Relaxed structures from a DFT study of Nb on W's site in free-standing monolayer WSi2N4

They can include metastable forms and reference structures, such as a clean host or a free molecule. Learned potentials proposed many of the starting structures, and made any amorphous part.

A slab (N144NbSi72W35, net moment 1 μB), relaxed in HSE06:
252
Lattice="17.3367 0 0 -8.6683 15.014 0 0 0 23" pbc="T T F"
N 1.445 0.834 8.038
N 4.334 0.834 8.035
N 7.224 0.834 8.033
N 10.113 0.834 8.033
N 13.002 0.833 8.035
N 15.892 0.834 8.038
N 0 3.342 8.024
N 2.889 3.337 8.035
N 5.778 3.336 8.034
N 8.668 3.336 8.033
N 11.558 3.336 8.034
N 14.448 3.337 8.035
N -1.445 5.842 8.031
N 1.445 5.842 8.031
N 4.334 5.839 8.033
N 7.223 5.839 8.033
N 10.113 5.839 8.033
N 13.002 5.839 8.033
N -2.889 8.341 8.031
N 0 8.342 8.03
N 2.889 8.341 8.031
N 5.778 8.341 8.033
N 8.668 8.341 8.033
N 11.558 8.341 8.033
N -4.332 10.842 8.03
N -1.444 10.843 8.03
N 1.444 10.843 8.03
N 4.332 10.842 8.031
N 7.223 10.844 8.035
N 10.114 10.844 8.035
N -5.774 13.343 8.023
N -2.887 13.345 8.03
N 0 13.345 8.031
N 2.887 13.345 8.031
N 5.774 13.343 8.023
N 8.668 13.345 8.037
Si 0 1.672 8.535
Si 2.887 1.667 8.53
Si 5.778 1.667 8.526
Si 8.668 1.668 8.525
Si 11.559 1.667 8.526
Si 14.449 1.667 8.53
Si -1.443 4.172 8.524
Si 1.443 4.172 8.524
Si 4.333 4.17 8.526
Si 7.223 4.17 8.525
Si 10.113 4.17 8.525
Si 13.004 4.17 8.526
Si -2.889 6.674 8.524
Si 0 6.674 8.523
Si 2.889 6.673 8.524
Si 5.778 6.673 8.525
Si 8.668 6.673 8.525
Si 11.558 6.673 8.525
Si -4.334 9.175 8.524
Si -1.445 9.175 8.523
Si 1.444 9.175 8.523
Si 4.333 9.175 8.524
Si 7.223 9.176 8.526
Si 10.113 9.176 8.526
Si -5.777 11.679 8.523
Si -2.888 11.677 8.523
Si 0 11.677 8.523
Si 2.888 11.677 8.523
Si 5.777 11.679 8.524
Si 8.668 11.68 8.529
Si -7.221 14.178 8.534
Si -4.334 14.178 8.523
Si -1.445 14.179 8.524
Si 1.444 14.179 8.524
Si 4.334 14.177 8.524
Si 7.22 14.178 8.535
N 0 1.708 10.258
N 2.894 1.671 10.264
N 5.782 1.668 10.26
N 8.668 1.668 10.259
N 11.555 1.668 10.261
N 14.442 1.671 10.264
N -1.447 4.183 10.26
N 1.446 4.183 10.26
N 4.335 4.173 10.26
N 7.224 4.171 10.259
N 10.112 4.171 10.259
N 13.001 4.173 10.261
N -2.89 6.676 10.259
N 0 6.679 10.258
N 2.889 6.677 10.259
N 5.779 6.673 10.259
N 8.668 6.672 10.259
N 11.558 6.673 10.259
N -4.331 9.173 10.258
N -1.444 9.176 10.258
N 1.444 9.176 10.258
N 4.331 9.173 10.259
N 7.222 9.173 10.26
N 10.115 9.173 10.26
N -5.769 11.67 10.259
N -2.884 11.674 10.258
N 0 11.676 10.258
N 2.884 11.675 10.258
N 5.769 11.67 10.259
N 8.668 11.672 10.263
N -7.189 14.16 10.257
N -4.322 14.175 10.259
N -1.441 14.178 10.259
N 1.442 14.178 10.259
N 4.322 14.175 10.259
N 7.189 14.16 10.258
Nb 0 0 11.5
W 8.668 -0.001 11.5
W -1.447 2.518 11.5
W 1.447 2.518 11.5
W 4.335 2.503 11.5
W 7.224 2.502 11.5
W 10.112 2.502 11.5
W 13.001 2.503 11.5
W -2.891 5.011 11.5
W 0 5.014 11.5
W 2.891 5.011 11.5
W 5.779 5.005 11.5
W 8.668 5.005 11.5
W 11.557 5.006 11.5
W -4.333 7.508 11.5
W -1.444 7.51 11.5
W 1.444 7.51 11.5
W 4.333 7.508 11.5
W 7.223 7.506 11.5
W 10.113 7.506 11.5
W -5.774 10.005 11.499
W -2.886 10.008 11.5
W 0 10.009 11.5
W 2.886 10.008 11.5
W 5.774 10.005 11.5
W 8.668 10.008 11.499
W -7.211 12.502 11.499
W -4.326 12.507 11.499
W -1.442 12.51 11.5
W 1.442 12.51 11.5
W 4.326 12.507 11.5
W 7.212 12.501 11.5
W -5.764 15.008 11.499
W -2.883 15.012 11.5
W 2.883 15.012 11.5
W 5.764 15.009 11.5
N 0 1.708 12.743
N 2.894 1.671 12.736
N 5.782 1.668 12.739
N 8.668 1.668 12.741
N 11.555 1.668 12.74
N 14.442 1.671 12.737
N -1.447 4.183 12.741
N 1.446 4.183 12.741
N 4.335 4.173 12.739
N 7.224 4.171 12.74
N 10.112 4.171 12.741
N 13.001 4.173 12.74
N -2.89 6.677 12.741
N 0 6.679 12.742
N 2.889 6.677 12.741
N 5.779 6.673 12.74
N 8.668 6.672 12.74
N 11.558 6.673 12.74
N -4.331 9.173 12.741
N -1.444 9.176 12.742
N 1.444 9.176 12.742
N 4.331 9.173 12.741
N 7.222 9.173 12.739
N 10.115 9.173 12.739
N -5.769 11.67 12.74
N -2.884 11.675 12.741
N 0 11.676 12.742
N 2.884 11.675 12.742
N 5.769 11.67 12.74
N 8.668 11.672 12.736
N -7.188 14.16 12.742
N -4.322 14.175 12.74
N -1.442 14.178 12.741
N 1.441 14.178 12.741
N 4.322 14.175 12.741
N 7.189 14.16 12.742
Si 0 1.672 14.466
Si 2.887 1.667 14.47
Si 5.778 1.667 14.473
Si 8.668 1.668 14.475
Si 11.559 1.667 14.474
Si 14.449 1.667 14.47
Si -1.443 4.172 14.477
Si 1.443 4.172 14.477
Si 4.333 4.17 14.474
Si 7.223 4.17 14.475
Si 10.113 4.17 14.475
Si 13.004 4.17 14.474
Si -2.889 6.673 14.476
Si 0 6.674 14.477
Si 2.889 6.673 14.476
Si 5.778 6.673 14.475
Si 8.668 6.673 14.474
Si 11.558 6.673 14.475
Si -4.333 9.175 14.475
Si -1.445 9.175 14.476
Si 1.444 9.175 14.476
Si 4.333 9.175 14.476
Si 7.223 9.176 14.473
Si 10.113 9.176 14.473
Si -5.777 11.679 14.476
Si -2.888 11.677 14.476
Si 0 11.677 14.476
Si 2.888 11.677 14.477
Si 5.777 11.679 14.476
Si 8.668 11.68 14.469
Si -7.22 14.178 14.465
Si -4.334 14.177 14.476
Si -1.444 14.179 14.475
Si 1.444 14.179 14.476
Si 4.334 14.178 14.476
Si 7.22 14.178 14.465
N 1.445 0.834 14.962
N 4.334 0.833 14.964
N 7.224 0.834 14.967
N 10.113 0.834 14.967
N 13.002 0.833 14.965
N 15.891 0.834 14.962
N 0 3.342 14.977
N 2.889 3.337 14.965
N 5.778 3.336 14.966
N 8.668 3.336 14.967
N 11.558 3.336 14.967
N 14.447 3.337 14.965
N -1.445 5.841 14.969
N 1.445 5.841 14.969
N 4.334 5.839 14.967
N 7.223 5.839 14.967
N 10.113 5.839 14.967
N 13.002 5.839 14.967
N -2.889 8.341 14.969
N 0 8.342 14.969
N 2.889 8.341 14.969
N 5.779 8.341 14.967
N 8.668 8.341 14.966
N 11.558 8.341 14.967
N -4.332 10.842 14.969
N -1.444 10.843 14.969
N 1.444 10.843 14.969
N 4.332 10.842 14.969
N 7.223 10.844 14.964
N 10.114 10.844 14.964
N -5.774 13.343 14.976
N -2.887 13.345 14.969
N 0 13.345 14.969
N 2.887 13.345 14.969
N 5.774 13.343 14.977
N 8.668 13.346 14.962

A slab (N144NbSi72W35, charge -1), relaxed in r2SCAN+rVV10:
252
Lattice="17.354 0 0 -8.677 15.029 0 0 0 23" pbc="T T F"
N 1.447 0.836 8.018
N 4.339 0.834 8.018
N 7.231 0.835 8.018
N 10.123 0.835 8.019
N 13.014 0.834 8.018
N 15.906 0.835 8.018
N 0 3.347 8.003
N 2.892 3.341 8.018
N 5.784 3.34 8.019
N 8.677 3.34 8.019
N 11.569 3.34 8.019
N 14.462 3.341 8.018
N -1.447 5.848 8.015
N 1.446 5.848 8.016
N 4.338 5.845 8.019
N 7.23 5.845 8.019
N 10.123 5.845 8.019
N 13.015 5.845 8.019
N -2.892 8.35 8.017
N 2.891 8.35 8.017
N 5.784 8.349 8.019
N 8.677 8.35 8.019
N 11.569 8.349 8.018
N 0 8.35 8.017
N -4.336 10.852 8.015
N -1.445 10.853 8.017
N 1.445 10.853 8.017
N 4.335 10.852 8.015
N 7.229 10.854 8.018
N 10.124 10.854 8.018
N -5.779 13.355 8.002
N -2.89 13.357 8.015
N 0 13.358 8.017
N 2.889 13.357 8.015
N 5.778 13.355 8.003
N 8.676 13.358 8.018
Si 0 1.673 8.525
Si 2.889 1.668 8.521
Si 5.782 1.668 8.518
Si 8.677 1.669 8.518
Si 11.571 1.668 8.519
Si 14.464 1.668 8.521
Si -1.444 4.175 8.515
Si 1.443 4.175 8.515
Si 4.336 4.174 8.519
Si 7.229 4.174 8.518
Si 10.124 4.174 8.518
Si 13.018 4.174 8.519
Si -2.892 6.68 8.517
Si 0 6.68 8.516
Si 2.891 6.68 8.517
Si 5.783 6.68 8.518
Si 8.677 6.68 8.518
Si 11.57 6.68 8.518
Si -4.338 9.185 8.517
Si -1.446 9.184 8.516
Si 1.446 9.184 8.516
Si 4.337 9.185 8.517
Si 7.23 9.187 8.518
Si 10.123 9.187 8.518
Si -5.783 11.692 8.514
Si -2.892 11.689 8.515
Si 0 11.689 8.516
Si 2.892 11.689 8.516
Si 5.782 11.692 8.515
Si 8.677 11.693 8.521
Si -7.228 14.192 8.525
Si -4.34 14.191 8.514
Si -1.447 14.193 8.517
Si 1.446 14.193 8.517
Si 4.339 14.191 8.515
Si 7.227 14.192 8.525
N -0.001 1.709 10.24
N 5.787 1.67 10.25
N 8.677 1.67 10.249
N 11.566 1.67 10.25
N -1.448 4.185 10.246
N 1.447 4.185 10.246
N 4.339 4.177 10.25
N 7.231 4.175 10.25
N 10.122 4.175 10.25
N 13.014 4.177 10.25
N -2.893 6.682 10.249
N 0 6.684 10.248
N 2.892 6.682 10.249
N 5.784 6.68 10.249
N 8.677 6.679 10.249
N 11.569 6.679 10.249
N -4.336 9.183 10.248
N -1.446 9.185 10.248
N 1.445 9.185 10.249
N 4.336 9.183 10.249
N 7.229 9.182 10.25
N 10.124 9.182 10.249
N -5.777 11.683 10.246
N -2.889 11.687 10.248
N 0 11.688 10.248
N 2.888 11.687 10.248
N 5.776 11.683 10.246
N -7.197 14.174 10.239
N -4.329 14.19 10.246
N -1.444 14.193 10.248
N 1.443 14.193 10.249
N 4.328 14.19 10.246
N 7.196 14.174 10.24
N 2.898 1.673 10.25
N 14.455 1.673 10.251
N 8.677 11.683 10.25
Nb 0 0 11.5
W 8.677 -0.001 11.5
W -1.45 2.515 11.5
W 1.449 2.515 11.5
W 4.339 2.505 11.5
W 7.231 2.505 11.5
W 10.122 2.505 11.5
W 13.014 2.506 11.5
W -2.893 5.013 11.501
W 0 5.015 11.501
W 2.892 5.013 11.501
W 5.784 5.01 11.5
W 8.677 5.01 11.5
W 11.569 5.01 11.5
W -4.338 7.515 11.5
W -1.446 7.516 11.5
W 1.446 7.516 11.501
W 4.337 7.515 11.5
W 7.23 7.514 11.5
W 10.123 7.514 11.5
W -5.782 10.017 11.5
W -2.891 10.019 11.5
W 0 10.019 11.5
W 2.89 10.019 11.5
W 5.781 10.018 11.5
W 8.677 10.018 11.5
W -7.224 12.516 11.5
W -4.334 12.521 11.5
W -1.445 12.523 11.5
W 1.444 12.523 11.5
W 4.334 12.522 11.5
W 7.223 12.517 11.5
W -5.775 15.026 11.5
W -2.89 15.027 11.5
W 2.889 15.027 11.5
W 5.774 15.027 11.5
N 2.898 1.673 12.75
N 8.677 11.683 12.75
N -0.001 1.709 12.761
N 5.787 1.67 12.751
N 8.677 1.67 12.751
N 11.566 1.67 12.751
N 14.455 1.673 12.75
N -1.448 4.185 12.755
N 1.447 4.185 12.755
N 4.339 4.177 12.751
N 7.231 4.175 12.751
N 10.122 4.175 12.751
N 13.014 4.177 12.751
N -2.893 6.682 12.752
N 0 6.684 12.753
N 2.892 6.682 12.752
N 5.784 6.68 12.751
N 8.677 6.679 12.751
N 11.569 6.68 12.751
N -4.337 9.183 12.752
N -1.446 9.185 12.752
N 1.445 9.185 12.752
N 4.336 9.183 12.752
N 7.229 9.182 12.751
N 10.124 9.182 12.751
N -5.777 11.683 12.754
N -2.889 11.687 12.752
N 0 11.688 12.752
N 2.888 11.687 12.753
N 5.776 11.683 12.754
N -7.197 14.174 12.76
N -4.329 14.19 12.754
N -1.444 14.193 12.752
N 1.443 14.193 12.752
N 4.328 14.19 12.754
N 7.196 14.174 12.761
Si 0 1.673 14.476
Si 2.889 1.668 14.479
Si 5.782 1.668 14.482
Si 8.677 1.669 14.483
Si 11.571 1.668 14.482
Si 14.464 1.668 14.479
Si -1.443 4.175 14.486
Si 1.443 4.175 14.486
Si 4.336 4.174 14.482
Si 7.23 4.174 14.483
Si 10.124 4.174 14.483
Si 13.017 4.174 14.482
Si -2.892 6.68 14.484
Si 0 6.68 14.485
Si 2.891 6.68 14.484
Si 5.784 6.68 14.483
Si 8.677 6.681 14.483
Si 11.57 6.68 14.483
Si -4.338 9.185 14.484
Si -1.446 9.184 14.484
Si 1.446 9.184 14.485
Si 4.337 9.185 14.484
Si 7.23 9.187 14.482
Si 10.123 9.187 14.482
Si -5.783 11.692 14.485
Si -2.892 11.689 14.485
Si 0 11.689 14.484
Si 2.892 11.689 14.485
Si 5.783 11.692 14.486
Si 8.677 11.693 14.479
Si -7.228 14.192 14.475
Si -4.34 14.191 14.486
Si -1.447 14.193 14.484
Si 1.446 14.193 14.484
Si 4.339 14.191 14.486
Si 7.227 14.192 14.475
N 1.447 0.835 14.982
N 4.339 0.834 14.982
N 7.231 0.834 14.982
N 10.122 0.835 14.982
N 13.014 0.834 14.982
N 15.907 0.835 14.982
N 0 3.347 14.998
N 2.892 3.34 14.982
N 5.784 3.339 14.981
N 8.677 3.34 14.982
N 11.569 3.34 14.981
N 14.461 3.341 14.982
N -1.447 5.848 14.985
N 1.446 5.848 14.986
N 4.338 5.845 14.982
N 7.23 5.845 14.982
N 10.123 5.845 14.982
N 13.015 5.845 14.982
N -2.892 8.35 14.983
N 2.891 8.35 14.984
N 5.784 8.349 14.982
N 8.677 8.35 14.981
N 11.569 8.349 14.982
N 0 8.351 14.984
N -4.336 10.852 14.985
N -1.446 10.854 14.984
N 1.445 10.854 14.984
N 4.335 10.852 14.985
N 7.23 10.854 14.982
N 10.124 10.854 14.982
N -5.779 13.355 14.998
N -2.89 13.357 14.985
N 0 13.358 14.983
N 2.889 13.357 14.985
N 5.778 13.355 14.998
N 8.677 13.358 14.982

A slab (N144NbSi72W35, charge -1), relaxed in HSE06:
252
Lattice="17.3367 0 0 -8.6683 15.014 0 0 0 23" pbc="T T F"
N 1.445 0.835 8.027
N 4.335 0.834 8.027
N 7.224 0.834 8.027
N 10.113 0.834 8.028
N 13.001 0.833 8.028
N 15.891 0.835 8.027
N 0 3.344 8.013
N 2.889 3.338 8.027
N 5.779 3.337 8.028
N 8.668 3.336 8.028
N 11.558 3.336 8.029
N 14.447 3.338 8.028
N -1.445 5.842 8.025
N 1.445 5.842 8.025
N 4.334 5.839 8.028
N 7.223 5.839 8.028
N 10.113 5.839 8.028
N 13.003 5.839 8.028
N -2.889 8.341 8.026
N 0 8.342 8.026
N 2.889 8.341 8.026
N 5.778 8.341 8.027
N 8.668 8.341 8.028
N 11.558 8.341 8.027
N -4.331 10.842 8.024
N -1.444 10.843 8.025
N 1.444 10.843 8.026
N 4.331 10.842 8.024
N 7.222 10.843 8.027
N 10.114 10.843 8.026
N -5.773 13.342 8.012
N -2.886 13.344 8.024
N 0 13.345 8.026
N 2.886 13.344 8.025
N 5.773 13.342 8.012
N 8.668 13.344 8.026
Si 0 1.671 8.535
Si 2.886 1.667 8.53
Si 5.777 1.667 8.527
Si 8.668 1.667 8.527
Si 11.56 1.667 8.528
Si 14.45 1.667 8.531
Si -1.442 4.171 8.525
Si 1.442 4.171 8.525
Si 4.332 4.17 8.528
Si 7.223 4.17 8.527
Si 10.114 4.17 8.527
Si 13.005 4.17 8.528
Si -2.889 6.673 8.526
Si 0 6.673 8.525
Si 2.888 6.673 8.526
Si 5.778 6.673 8.527
Si 8.668 6.674 8.527
Si 11.558 6.673 8.527
Si -4.334 9.176 8.525
Si -1.445 9.175 8.525
Si 1.444 9.175 8.526
Si 4.333 9.176 8.526
Si 7.223 9.178 8.527
Si 10.113 9.178 8.527
Si -5.778 11.68 8.523
Si -2.889 11.677 8.524
Si 0 11.677 8.525
Si 2.889 11.677 8.525
Si 5.777 11.68 8.524
Si 8.668 11.681 8.53
Si -7.221 14.178 8.534
Si -4.336 14.177 8.523
Si -1.445 14.179 8.526
Si 1.445 14.179 8.526
Si 4.335 14.177 8.525
Si 7.221 14.178 8.535
N 0 1.705 10.249
N -7.192 14.161 10.248
N 7.191 14.161 10.249
N 2.895 1.672 10.259
N 5.782 1.668 10.258
N 8.668 1.668 10.258
N 11.555 1.668 10.259
N 14.441 1.672 10.26
N -1.447 4.18 10.256
N 1.446 4.18 10.256
N 4.335 4.173 10.258
N 7.224 4.171 10.258
N 10.113 4.171 10.258
N 13.001 4.173 10.259
N -2.89 6.675 10.257
N 0 6.677 10.257
N 2.889 6.676 10.257
N 5.779 6.673 10.258
N 8.668 6.672 10.258
N 11.558 6.673 10.258
N -4.332 9.174 10.257
N -1.444 9.176 10.257
N 1.444 9.176 10.257
N 4.332 9.174 10.257
N 7.222 9.173 10.258
N 10.115 9.173 10.258
N -5.771 11.671 10.254
N -2.886 11.675 10.256
N 0 11.677 10.257
N 2.886 11.676 10.257
N 5.771 11.671 10.255
N 8.668 11.671 10.258
N -4.325 14.176 10.254
N -1.442 14.179 10.257
N 1.442 14.179 10.257
N 4.325 14.176 10.255
Nb 0 0 11.5
W 8.668 -0.001 11.5
W -1.448 2.511 11.501
W 1.448 2.512 11.501
W 4.336 2.503 11.5
W 7.224 2.502 11.5
W 10.112 2.502 11.5
W 13.001 2.503 11.501
W -2.89 5.008 11.501
W 0 5.009 11.501
W 2.889 5.008 11.501
W 5.779 5.005 11.5
W 8.668 5.005 11.5
W 11.557 5.005 11.5
W -4.334 7.507 11.5
W -1.445 7.509 11.5
W 1.444 7.509 11.5
W 4.333 7.507 11.5
W 7.223 7.506 11.5
W 10.113 7.506 11.5
W -5.776 10.007 11.499
W -2.888 10.009 11.5
W 0 10.009 11.5
W 2.888 10.009 11.5
W 5.776 10.008 11.5
W 8.668 10.007 11.499
W -7.218 12.504 11.499
W -4.33 12.509 11.499
W -1.443 12.511 11.5
W 1.443 12.511 11.5
W 4.33 12.509 11.5
W 7.217 12.504 11.5
W -5.769 15.012 11.499
W -2.886 15.012 11.5
W 2.886 15.012 11.501
W 5.769 15.012 11.501
N 2.895 1.671 12.741
N 5.782 1.668 12.742
N 8.668 1.668 12.743
N 11.555 1.668 12.743
N 14.441 1.671 12.742
N -1.446 4.18 12.746
N 1.446 4.181 12.746
N 4.335 4.173 12.742
N 7.224 4.171 12.742
N 10.112 4.171 12.742
N 13.001 4.173 12.743
N -2.89 6.676 12.743
N 0 6.677 12.744
N 2.889 6.676 12.743
N 5.779 6.673 12.742
N 8.668 6.672 12.742
N 11.558 6.673 12.742
N -4.332 9.174 12.743
N -1.444 9.176 12.743
N 1.444 9.176 12.743
N 4.332 9.174 12.743
N 7.222 9.173 12.742
N 10.115 9.173 12.741
N -5.771 11.671 12.744
N -2.886 11.676 12.743
N 0 11.677 12.743
N 2.886 11.676 12.744
N 5.771 11.671 12.745
N 8.668 11.671 12.74
N -4.325 14.176 12.745
N -1.442 14.179 12.743
N 1.442 14.179 12.743
N 4.325 14.176 12.746
N 0 1.705 12.752
N -7.191 14.161 12.751
N 7.191 14.161 12.751
Si 0 1.671 14.466
Si 2.887 1.666 14.469
Si 5.777 1.667 14.472
Si 8.668 1.667 14.474
Si 11.56 1.667 14.473
Si 14.45 1.666 14.47
Si -1.442 4.17 14.477
Si 1.442 4.17 14.477
Si 4.332 4.17 14.473
Si 7.223 4.17 14.473
Si 10.114 4.17 14.474
Si 13.005 4.169 14.473
Si -2.889 6.673 14.475
Si 0 6.673 14.476
Si 2.888 6.673 14.475
Si 5.778 6.673 14.473
Si 8.668 6.674 14.473
Si 11.559 6.673 14.473
Si -4.334 9.176 14.474
Si -1.445 9.175 14.475
Si 1.444 9.175 14.475
Si 4.333 9.176 14.474
Si 7.223 9.178 14.472
Si 10.113 9.178 14.472
Si -5.777 11.68 14.475
Si -2.889 11.677 14.475
Si 0 11.677 14.475
Si 2.889 11.678 14.475
Si 5.777 11.68 14.476
Si 8.668 11.681 14.469
Si -7.221 14.178 14.464
Si -4.336 14.177 14.475
Si -1.445 14.179 14.474
Si 1.445 14.179 14.475
Si 4.335 14.177 14.476
Si 7.221 14.178 14.465
N 1.446 0.835 14.973
N 4.335 0.833 14.972
N 7.224 0.834 14.973
N 10.113 0.834 14.973
N 13.002 0.833 14.974
N 15.89 0.835 14.973
N 0 3.343 14.988
N 2.889 3.337 14.973
N 5.779 3.336 14.972
N 8.668 3.336 14.973
N 11.558 3.336 14.973
N 14.447 3.337 14.974
N -1.445 5.842 14.976
N 1.445 5.842 14.976
N 4.334 5.839 14.973
N 7.224 5.839 14.972
N 10.113 5.839 14.972
N 13.002 5.839 14.973
N -2.889 8.341 14.974
N 0 8.342 14.975
N 2.889 8.341 14.974
N 5.778 8.341 14.973
N 8.668 8.341 14.972
N 11.558 8.341 14.972
N -4.331 10.842 14.975
N -1.444 10.843 14.974
N 1.444 10.843 14.975
N 4.331 10.842 14.976
N 7.223 10.843 14.972
N 10.114 10.843 14.972
N -5.773 13.342 14.987
N -2.887 13.344 14.975
N 0 13.345 14.974
N 2.886 13.344 14.976
N 5.773 13.343 14.988
N 8.668 13.345 14.972

A slab (N144NbSi72W35, charge -2, net moment 1 μB), relaxed in r2SCAN+rVV10:
252
Lattice="17.354 0 0 -8.677 15.029 0 0 0 23" pbc="T T F"
N 1.447 0.836 8.015
N 4.339 0.834 8.015
N 7.231 0.835 8.015
N 10.123 0.835 8.015
N 13.014 0.834 8.015
N 15.906 0.836 8.015
N 0 3.347 7.999
N 2.892 3.341 8.015
N 5.784 3.34 8.016
N 8.677 3.34 8.016
N 11.569 3.34 8.016
N 14.462 3.341 8.015
N -1.447 5.848 8.012
N 1.446 5.848 8.012
N 4.338 5.845 8.015
N 7.23 5.845 8.016
N 10.123 5.845 8.016
N 13.015 5.845 8.015
N -2.892 8.35 8.014
N 2.892 8.35 8.014
N 5.784 8.349 8.015
N 8.677 8.349 8.016
N 11.569 8.349 8.015
N 0 8.351 8.014
N -4.336 10.852 8.012
N -1.445 10.854 8.014
N 1.445 10.854 8.014
N 4.335 10.852 8.012
N 7.23 10.854 8.015
N 10.124 10.854 8.015
N -5.779 13.355 7.999
N -2.889 13.358 8.012
N 0 13.358 8.014
N 2.889 13.358 8.012
N 5.778 13.355 7.999
N 8.677 13.358 8.015
Si 0 1.674 8.53
Si 2.889 1.668 8.526
Si 5.783 1.669 8.524
Si 8.677 1.669 8.523
Si 11.571 1.668 8.524
Si 14.464 1.668 8.526
Si -1.443 4.175 8.519
Si 1.443 4.175 8.519
Si 4.336 4.174 8.524
Si 7.23 4.174 8.523
Si 10.124 4.174 8.523
Si 13.017 4.174 8.524
Si -2.892 6.68 8.522
Si 0 6.68 8.521
Si 2.891 6.68 8.522
Si 5.784 6.68 8.523
Si 8.677 6.68 8.523
Si 11.57 6.68 8.523
Si -4.338 9.185 8.522
Si -1.446 9.185 8.521
Si 1.446 9.185 8.521
Si 4.338 9.185 8.522
Si 7.23 9.187 8.524
Si 10.123 9.187 8.524
Si -5.783 11.692 8.519
Si -2.892 11.689 8.521
Si 0 11.689 8.521
Si 2.891 11.689 8.521
Si 5.783 11.692 8.519
Si 8.677 11.692 8.525
Si -7.228 14.192 8.53
Si -4.34 14.191 8.519
Si -1.447 14.193 8.522
Si 1.446 14.193 8.522
Si 4.339 14.191 8.519
Si 7.227 14.192 8.53
N 0 1.708 10.241
N -1.446 4.185 10.247
N 1.446 4.185 10.247
N -2.894 6.683 10.25
N 0 6.682 10.249
N 2.894 6.683 10.25
N -4.337 9.181 10.25
N -1.444 9.186 10.25
N 1.444 9.186 10.25
N 4.336 9.181 10.25
N -5.776 11.684 10.247
N -2.891 11.688 10.249
N 0 11.687 10.25
N 2.89 11.688 10.249
N 5.775 11.684 10.247
N -7.198 14.175 10.241
N -4.33 14.189 10.247
N -1.443 14.194 10.25
N 1.442 14.194 10.25
N 4.329 14.189 10.247
N 7.198 14.175 10.241
N 2.899 1.674 10.251
N 5.785 1.67 10.251
N 8.677 1.668 10.251
N 11.568 1.67 10.251
N 14.455 1.674 10.251
N 4.339 4.175 10.251
N 7.233 4.176 10.251
N 10.121 4.176 10.251
N 13.014 4.175 10.251
N 5.783 6.68 10.251
N 8.677 6.677 10.251
N 11.571 6.68 10.251
N 7.231 9.183 10.251
N 10.123 9.183 10.251
N 8.677 11.682 10.251
Nb 0 0 11.5
W 2.902 -0.001 11.5
W 8.677 0 11.5
W 14.452 -0.001 11.5
W -1.45 2.514 11.5
W 1.45 2.514 11.5
W 4.339 2.505 11.5
W 7.231 2.505 11.5
W 10.123 2.505 11.5
W 13.015 2.505 11.5
W -2.892 5.013 11.5
W 0 5.014 11.5
W 2.891 5.013 11.5
W 5.785 5.01 11.5
W 8.677 5.01 11.5
W 11.569 5.01 11.5
W -4.338 7.515 11.5
W -1.447 7.516 11.5
W 1.446 7.516 11.5
W 4.338 7.515 11.5
W 7.231 7.514 11.5
W 10.123 7.514 11.5
W -5.782 10.018 11.5
W -2.891 10.018 11.5
W 0 10.019 11.5
W 2.891 10.018 11.5
W 5.781 10.018 11.5
W 8.677 10.019 11.5
W -7.225 12.516 11.5
W -4.335 12.522 11.5
W -1.445 12.524 11.5
W 1.445 12.524 11.5
W 4.335 12.522 11.5
W 7.224 12.516 11.5
W -2.89 15.027 11.5
W 2.89 15.027 11.5
N 2.899 1.674 12.749
N 5.785 1.67 12.749
N 8.677 1.668 12.749
N 11.568 1.67 12.749
N 14.455 1.674 12.749
N 4.339 4.175 12.749
N 7.233 4.176 12.749
N 10.121 4.176 12.749
N 13.014 4.175 12.749
N 5.783 6.68 12.749
N 8.677 6.677 12.749
N 11.571 6.68 12.749
N 7.231 9.183 12.749
N 10.123 9.183 12.749
N 8.677 11.682 12.749
N 0 1.708 12.759
N -1.446 4.185 12.753
N 1.446 4.185 12.753
N -2.894 6.683 12.75
N 0 6.682 12.751
N 2.894 6.683 12.75
N -4.337 9.181 12.75
N -1.444 9.186 12.75
N 1.444 9.186 12.75
N 4.336 9.181 12.75
N -5.776 11.684 12.753
N -2.891 11.688 12.751
N 0 11.687 12.75
N 2.89 11.688 12.751
N 5.775 11.684 12.753
N -7.198 14.175 12.759
N -4.33 14.189 12.753
N -1.443 14.194 12.75
N 1.442 14.194 12.75
N 4.329 14.189 12.753
N 7.198 14.175 12.759
Si 0 1.673 14.47
Si 2.889 1.668 14.475
Si 5.783 1.668 14.477
Si 8.677 1.669 14.477
Si 11.571 1.668 14.477
Si 14.464 1.668 14.475
Si -1.443 4.175 14.481
Si 1.443 4.175 14.481
Si 4.336 4.174 14.477
Si 7.23 4.174 14.477
Si 10.124 4.174 14.477
Si 13.017 4.174 14.476
Si -2.892 6.68 14.478
Si 0 6.68 14.479
Si 2.891 6.68 14.478
Si 5.784 6.68 14.477
Si 8.677 6.68 14.477
Si 11.57 6.68 14.477
Si -4.338 9.185 14.478
Si -1.446 9.185 14.479
Si 1.446 9.185 14.479
Si 4.338 9.185 14.478
Si 7.23 9.187 14.476
Si 10.123 9.187 14.477
Si -5.783 11.692 14.481
Si -2.892 11.689 14.479
Si 0 11.689 14.479
Si 2.891 11.689 14.479
Si 5.783 11.692 14.481
Si 8.677 11.692 14.475
Si -7.228 14.192 14.471
Si -4.34 14.191 14.481
Si -1.447 14.193 14.478
Si 1.446 14.193 14.478
Si 4.339 14.191 14.481
Si 7.228 14.192 14.471
N 1.447 0.836 14.985
N 4.339 0.834 14.985
N 7.231 0.835 14.985
N 10.123 0.835 14.985
N 13.014 0.834 14.985
N 15.906 0.836 14.985
N 0 3.347 15.001
N 2.892 3.341 14.985
N 5.784 3.34 14.984
N 8.677 3.34 14.984
N 11.569 3.34 14.984
N 14.461 3.341 14.985
N -1.447 5.848 14.988
N 1.446 5.848 14.988
N 4.338 5.845 14.985
N 7.231 5.845 14.984
N 10.123 5.845 14.984
N 13.015 5.845 14.985
N -2.892 8.35 14.986
N 2.892 8.35 14.986
N 5.784 8.349 14.985
N 8.677 8.35 14.984
N 11.569 8.349 14.985
N 0 8.351 14.987
N -4.336 10.852 14.988
N -1.445 10.854 14.986
N 1.445 10.854 14.987
N 4.335 10.852 14.988
N 7.23 10.854 14.985
N 10.124 10.854 14.985
N -5.779 13.356 15.001
N -2.889 13.358 14.988
N 0 13.358 14.986
N 2.889 13.358 14.988
N 5.778 13.356 15.001
N 8.677 13.358 14.985
